Relaxed structures: Tl(0001) on Mo2C(101) (ζ-Fe2N structure)

The metal film is strained to fit the substrate, and the learned potential PET-MAD placed it. DFT then relaxed the substrate's upper half and the film's two nearest planes, with the rest of the film rigid.

The strained film alone (52 Tl atoms), relaxed in r2SCAN+rVV10:
52
Lattice="-7.0197 6.0399 0 -7.0197 -12.0799 0 0 0 31.3394" pbc="T T F"
Tl -3.629 3.123 15.898
Tl -7.306 -5.015 16.212
Tl -6.706 3.65 16.942
Tl -12.645 -5.277 17.133
Tl -6.736 -2.117 17.129
Tl -1.766 0.676 17.14
Tl -4.399 -5.728 17.235
Tl -10.114 -2.819 17.15
Tl -5.012 0.561 17.23
Tl -8.324 0.79 17.16
Tl -6.816 -8.255 17.323
Tl -3.223 -2.4 17.325
Tl -9.744 -6.417 17.467
Tl -3.904 3.043 19.461
Tl -8.629 -4.052 19.837
Tl -7.274 4.495 19.943
Tl -7.662 -10.391 20.049
Tl -11.913 -2.539 20.013
Tl -9.18 -0.813 19.973
Tl -5.635 -5.36 20.072
Tl -2.861 -3.688 20.14
Tl -3.321 -0.231 20.096
Tl -6.595 1.332 20.076
Tl -8.261 -7.272 20.202
Tl -11.525 -5.807 20.186
Tl -5.975 -1.997 20.152
Tl -9.109 -9.287 22.881
Tl -6.409 -7.429 22.881
Tl -9.649 -6.035 22.881
Tl -3.709 -5.57 22.881
Tl -12.889 -4.641 22.881
Tl -6.949 -4.176 22.881
Tl -10.189 -2.782 22.881
Tl -4.249 -2.318 22.881
Tl -7.489 -0.924 22.881
Tl -1.549 -0.459 22.881
Tl -4.789 0.934 22.881
Tl -8.029 2.328 22.881
Tl -5.329 4.187 22.881
Tl -7.129 -9.132 25.639
Tl -10.369 -7.738 25.639
Tl -4.429 -7.274 25.639
Tl -13.609 -6.344 25.639
Tl -7.669 -5.88 25.639
Tl -10.909 -4.486 25.639
Tl -4.969 -4.021 25.639
Tl -8.209 -2.628 25.639
Tl -2.269 -2.163 25.639
Tl -5.509 -0.769 25.639
Tl -8.749 0.625 25.639
Tl -2.809 1.089 25.639
Tl -6.049 2.483 25.639

The substrate's slab alone (36 C and 72 Mo atoms), relaxed in r2SCAN+rVV10:
108
Lattice="-7.0197 6.0399 0 -7.0197 -12.0799 0 0 0 31.3394" pbc="T T F"
Mo -6.095 -8.302 5.5
C -11.745 -6.781 5.513
C -4.725 -6.781 5.513
C -11.748 -3.767 5.515
C -4.729 -3.767 5.515
Mo -6.095 -2.262 5.5
C -4.725 -0.741 5.513
C -4.729 2.273 5.515
Mo -6.095 3.778 5.5
Mo -13.255 -5.281 5.655
C -8.303 -5.338 5.688
Mo -6.236 -5.281 5.655
C -8.303 0.702 5.688
C -1.283 0.702 5.688
Mo -6.236 0.759 5.655
Mo -10.371 -5.283 6.053
Mo -3.352 -5.283 6.053
Mo -3.352 0.757 6.053
Mo -10.419 -8.304 6.266
Mo -10.419 -2.264 6.266
Mo -3.399 -2.264 6.266
Mo -8.244 -9.769 7.119
Mo -8.244 -3.729 7.119
Mo -8.244 2.31 7.119
Mo -8.212 -6.74 7.238
Mo -8.212 -0.7 7.238
Mo -1.192 -0.7 7.238
C -6.771 -8.296 7.381
C -6.771 -2.256 7.381
C -6.771 3.784 7.381
Mo -12.323 -6.77 7.677
Mo -5.303 -6.77 7.677
Mo -12.329 -3.798 7.677
Mo -5.309 -3.798 7.677
Mo -5.303 -0.73 7.677
Mo -5.309 2.242 7.677
Mo -10.127 -8.267 8.815
Mo -10.096 -5.324 8.804
Mo -10.127 -2.227 8.815
Mo -3.107 -2.227 8.815
Mo -10.096 0.716 8.804
Mo -3.076 0.716 8.804
C -8.659 -9.799 9.147
C -12.168 -5.301 9.147
C -5.149 -5.301 9.147
C -8.659 -3.759 9.147
C -5.149 0.739 9.147
C -8.659 2.281 9.147
Mo -7.227 -11.344 9.407
Mo -7.194 -8.324 9.443
Mo -7.227 -5.304 9.407
Mo -7.194 -2.284 9.443
Mo -7.227 0.736 9.407
Mo -7.194 3.756 9.443
Mo -11.994 -6.754 10.617
Mo -4.974 -6.754 10.617
Mo -12.05 -3.744 10.594
Mo -5.03 -3.744 10.594
Mo -4.974 -0.714 10.617
Mo -5.03 2.296 10.594
C -10.595 -8.305 10.936
C -7.063 -6.798 10.872
C -10.595 -2.265 10.936
C -3.575 -2.265 10.936
C -7.063 -0.758 10.872
C -7.063 5.282 10.872
Mo -9.136 -6.785 11.141
Mo -9.136 -0.745 11.141
Mo -2.116 -0.745 11.141
Mo -9.165 -9.828 11.163
Mo -9.166 -3.788 11.163
Mo -9.165 2.252 11.163
Mo -6.926 -11.387 12.392
Mo -6.96 -8.281 12.399
Mo -6.926 -5.347 12.392
Mo -6.96 -2.241 12.399
Mo -6.926 0.693 12.392
Mo -6.96 3.799 12.399
C -8.999 -5.324 12.646
C -12.53 -3.776 12.64
C -5.51 -3.776 12.64
C -8.999 0.716 12.646
C -1.98 0.716 12.646
C -5.51 2.264 12.64
Mo -11.059 -5.301 12.88
Mo -4.04 -5.301 12.88
Mo -4.04 0.739 12.88
Mo -11.033 -8.366 12.98
Mo -11.033 -2.326 12.98
Mo -4.013 -2.326 12.98
Mo -8.766 -9.633 13.833
Mo -8.766 -3.593 13.833
Mo -8.766 2.447 13.833
Mo -8.947 -6.88 14.031
Mo -8.947 -0.84 14.031
Mo -1.927 -0.84 14.031
C -10.93 -6.753 14.415
Mo -12.952 -6.748 14.386
Mo -5.932 -6.748 14.386
C -10.93 -0.714 14.415
Mo -5.932 -0.708 14.386
C -3.91 -0.714 14.415
Mo -6.168 -9.817 14.517
Mo -6.168 -3.777 14.517
Mo -6.168 2.263 14.517
C -7.428 -8.202 14.706
C -7.428 -2.162 14.706
C -7.428 3.878 14.706

The strained film alone (52 Tl atoms), relaxed in r2SCAN+rVV10:
52
Lattice="-7.0197 6.0399 0 -7.0197 -12.0799 0 0 0 31.3394" pbc="T T F"
Tl -6.365 -10.499 16.557
Tl -9.605 -9.106 16.557
Tl -6.905 -7.247 16.557
Tl -10.145 -5.853 16.557
Tl -4.205 -5.389 16.557
Tl -7.445 -3.995 16.557
Tl -10.685 -2.601 16.557
Tl -4.745 -2.136 16.557
Tl -7.985 -0.743 16.557
Tl -2.045 -0.278 16.557
Tl -5.285 1.116 16.557
Tl -8.525 2.51 16.557
Tl -5.825 4.368 16.557
Tl -7.69 -9.435 19.449
Tl -10.93 -8.042 19.449
Tl -4.99 -7.577 19.449
Tl -8.23 -6.183 19.449
Tl -11.47 -4.789 19.449
Tl -5.53 -4.325 19.449
Tl -8.77 -2.931 19.449
Tl -2.83 -2.466 19.449
Tl -6.07 -1.072 19.449
Tl -9.31 0.321 19.449
Tl -3.37 0.786 19.449
Tl -6.61 2.18 19.449
Tl -7.15 5.432 19.449
Tl -6.356 -10.605 22.288
Tl -9.596 -9.211 22.288
Tl -6.896 -7.353 22.288
Tl -10.136 -5.959 22.288
Tl -4.197 -5.494 22.288
Tl -7.436 -4.101 22.288
Tl -10.676 -2.707 22.288
Tl -4.737 -2.242 22.288
Tl -7.976 -0.848 22.288
Tl -2.037 -0.384 22.288
Tl -5.277 1.01 22.288
Tl -8.516 2.404 22.288
Tl -5.817 4.262 22.288
Tl -7.616 -9.056 25.047
Tl -10.856 -7.663 25.047
Tl -4.917 -7.198 25.047
Tl -8.156 -5.804 25.047
Tl -11.396 -4.41 25.047
Tl -5.457 -3.946 25.047
Tl -8.696 -2.552 25.047
Tl -2.757 -2.087 25.047
Tl -5.996 -0.693 25.047
Tl -9.236 0.7 25.047
Tl -3.297 1.165 25.047
Tl -6.536 2.559 25.047
Tl -7.076 5.811 25.047
